Relaxed structures: Ag2Zn2In2TeSe5

In Ag2Zn2In2TeSe5, every Zn atom was replaced by Mg or Cd. Each began in the structure of Ag2Zn2In2TeSe5, and the atoms and the lattice relaxed within its symmetry.

Ag2Zn2In2TeSe5 (P1), relaxed in HSE06:
12
Lattice="-4.4463 -2.1208 -5.4646 -7.0711 2.1189 0.0454 2.6252 4.2373 -5.5079" pbc="T T T"
Ag -1.832 2.117 -10.956
In -5.148 4.233 -9.059
Se -7.708 4.24 -8.497
Zn -1.34 4.147 -7.274
Zn -8.391 2.212 -7.232
Se -3.714 -0.007 -6.884
Se -3.759 4.239 -6.906
Ag -4.548 2.111 -5.561
Se -0.077 4.245 -5.087
Se -7.178 2.11 -5.042
In -0.596 2.119 -3.597
Te -3.31 2.12 -3.078

Ag2Zn2In2TeSe5 (P1), relaxed in HISS+SOC:
12
Lattice="-4.4203 -2.1058 -5.4377 -7.0336 2.1035 0.0485 2.6139 4.2067 -5.4838" pbc="T T T"
Ag -1.82 2.1 -10.897
In -5.116 4.203 -9.017
Se -7.652 4.209 -8.445
Zn -8.341 2.196 -7.196
Zn -1.328 4.118 -7.241
Se -3.687 -0.008 -6.864
Se -3.732 4.207 -6.886
Ag -4.527 2.094 -5.529
Se -0.086 4.215 -5.06
Se -7.15 2.095 -5.012
In -0.589 2.104 -3.583
Te -3.282 2.105 -3.057

Ag2Mg2In2TeSe5 (P1), relaxed in PBEsol:
12
Lattice="-4.5028 -2.1515 -5.4803 -7.1076 2.15 0.0019 2.6052 4.2998 -5.4807" pbc="T T T"
In -5.212 4.303 -9.069
Se -7.786 4.308 -8.657
Mg -8.469 2.269 -7.254
Mg -1.397 4.181 -7.234
Se -3.926 4.318 -6.857
Se -3.861 -0.02 -6.83
Ag -4.595 2.145 -5.636
Se -7.158 2.145 -5.02
Se -0.03 4.303 -5.006
In -0.618 2.143 -3.565
Te -3.348 2.143 -3.195
Ag -0.033 0.003 -0.017

Ag2Mg2In2TeSe5 (P1), relaxed in HSE06:
12
Lattice="-4.5314 -2.1603 -5.5416 -7.181 2.1565 0.0261 2.6516 4.3156 -5.5659" pbc="T T T"
In -5.238 4.314 -9.171
Se -7.805 4.32 -8.709
Mg -8.529 2.271 -7.328
Mg -1.377 4.203 -7.34
Se -3.855 -0.012 -6.967
Se -3.911 4.321 -6.99
Ag -4.642 2.148 -5.675
Se -7.272 2.149 -5.05
Se -0.063 4.321 -5.068
In -0.616 2.155 -3.617
Te -3.341 2.154 -3.203
Ag -0.029 0.002 -0.015

Ag2Mg2In2TeSe5 (P1), relaxed in HISS+SOC:
12
Lattice="-4.513 -2.1473 -5.5226 -7.1546 2.1419 0.0288 2.6446 4.2883 -5.5493" pbc="T T T"
In -5.212 4.286 -9.141
Se -7.757 4.293 -8.678
Mg -8.495 2.257 -7.302
Mg -1.369 4.176 -7.316
Se -3.839 -0.014 -6.957
Se -3.894 4.292 -6.978
Ag -4.633 2.132 -5.651
Ag 2.611 4.29 -5.557
Se -7.253 2.134 -5.024
Se -0.067 4.294 -5.044
In -0.61 2.141 -3.607
Te -3.315 2.141 -3.193

Ag2Cd2In2TeSe5 (P1), relaxed in PBEsol:
12
Lattice="-4.5323 -2.1585 -5.5306 -7.1635 2.1568 0.0097 2.6318 4.3141 -5.5389" pbc="T T T"
In -5.242 4.313 -9.133
Se -7.829 4.322 -8.782
Cd -8.524 2.244 -7.32
Cd -1.382 4.232 -7.304
Se -3.929 -0.017 -6.878
Se -3.975 4.325 -6.897
Ag -4.662 2.151 -5.704
Se -7.193 2.147 -5.021
Se 0.009 4.322 -5.019
In -0.608 2.155 -3.6
Te -3.355 2.153 -3.292
Ag -0.034 0 -0.029

Ag2Cd2In2TeSe5 (P1), relaxed in HSE06:
12
Lattice="-4.576 -2.1737 -5.6055 -7.2532 2.172 0.0267 2.6777 4.3442 -5.6308" pbc="T T T"
In -5.285 4.343 -9.255
Se -7.864 4.351 -8.872
Cd -8.611 2.256 -7.417
Cd -1.381 4.265 -7.425
Se -3.951 -0.012 -7.029
Se -3.996 4.351 -7.044
Ag -4.716 2.163 -5.765
Se -7.315 2.162 -5.057
Se -0.028 4.354 -5.075
In -0.609 2.171 -3.654
Te -3.354 2.169 -3.319
Ag -0.038 0.001 -0.025

Ag2Cd2In2TeSe5 (P1), relaxed in HISS+SOC:
12
Lattice="-4.5501 -2.1581 -5.5784 -7.2174 2.1563 0.031 2.6679 4.3127 -5.6077" pbc="T T T"
In -5.251 4.312 -9.215
Se -7.808 4.32 -8.821
Cd -8.564 2.24 -7.38
Cd -1.37 4.232 -7.391
Se -3.923 -0.012 -7.01
Se -3.968 4.318 -7.025
Ag -4.696 2.146 -5.73
Ag 2.628 4.314 -5.624
Se -7.288 2.146 -5.027
Se -0.036 4.323 -5.05
In -0.602 2.155 -3.641
Te -3.326 2.153 -3.296

Ag2Cd2In2TeSe5 (P1), held on the lattice of Ag2Zn2In2TeSe5, relaxed in r2SCAN:
12
Lattice="-4.4286 -2.1127 -5.4448 -7.0461 2.1121 0.0473 2.6173 4.2228 -5.4906" pbc="T T T"
In -5.083 4.288 -8.983
Se -7.615 4.352 -8.597
Cd -8.351 2.295 -7.219
Cd -1.306 4.293 -7.193
Se -3.809 -0.202 -6.817
Se -3.851 4.114 -6.79
Ag -4.619 1.905 -5.687
Ag -4.461 6.159 -5.385
Se -7.078 2.144 -4.934
Se 0.036 4.293 -4.934
In -0.59 2.158 -3.562
Te -3.296 2.203 -3.301

Ag2Cd2In2TeSe5 (P1), held on the lattice of Ag2Zn2In2TeSe5, relaxed in PBEsol:
12
Lattice="-4.4019 -2.102 -5.3903 -6.9862 2.1012 0.0327 2.5841 4.2011 -5.4214" pbc="T T T"
In -5.065 4.271 -8.886
Se -7.597 4.329 -8.519
Cd -8.289 2.274 -7.152
Cd -1.311 4.269 -7.103
Se -3.791 -0.207 -6.722
Se -3.839 4.096 -6.686
Ag -4.577 1.897 -5.648
Ag -4.432 6.135 -5.338
Se -7.001 2.134 -4.905
Se 0.047 4.275 -4.884
In -0.596 2.149 -3.523
Te -3.296 2.184 -3.281

Ag2Cd2In2TeSe5 (P1), held on the lattice of Ag2Zn2In2TeSe5, relaxed in HSE06:
12
Lattice="-4.4464 -2.1207 -5.4644 -7.0714 2.1191 0.0453 2.6252 4.2374 -5.5078" pbc="T T T"
In -5.118 4.243 -9.026
Se -7.65 4.258 -8.648
Cd -8.367 2.202 -7.234
Cd -1.314 4.174 -7.234
Se -3.828 -0.04 -6.833
Se -3.869 4.254 -6.838
Ag -4.613 2.096 -5.666
Ag 2.575 4.23 -5.501
Se 0.009 4.253 -4.954
Se -7.109 2.108 -4.933
In -0.587 2.116 -3.569
Te -3.286 2.116 -3.269

Ag2Cd2In2TeSe5 (P1), held on the lattice of Ag2Zn2In2TeSe5, relaxed in HISS+SOC:
12
Lattice="-4.4206 -2.1059 -5.4374 -7.0344 2.1035 0.0486 2.6144 4.2069 -5.4838" pbc="T T T"
In -5.084 4.212 -8.987
Se -7.594 4.227 -8.6
Cd -8.323 2.188 -7.197
Cd -1.305 4.141 -7.201
Se -3.804 -0.038 -6.811
Se -3.843 4.22 -6.817
Ag -4.591 2.08 -5.624
Ag 2.564 4.198 -5.472
Se -7.081 2.093 -4.905
Se 0.004 4.222 -4.931
In -0.579 2.101 -3.557
Te -3.257 2.102 -3.244
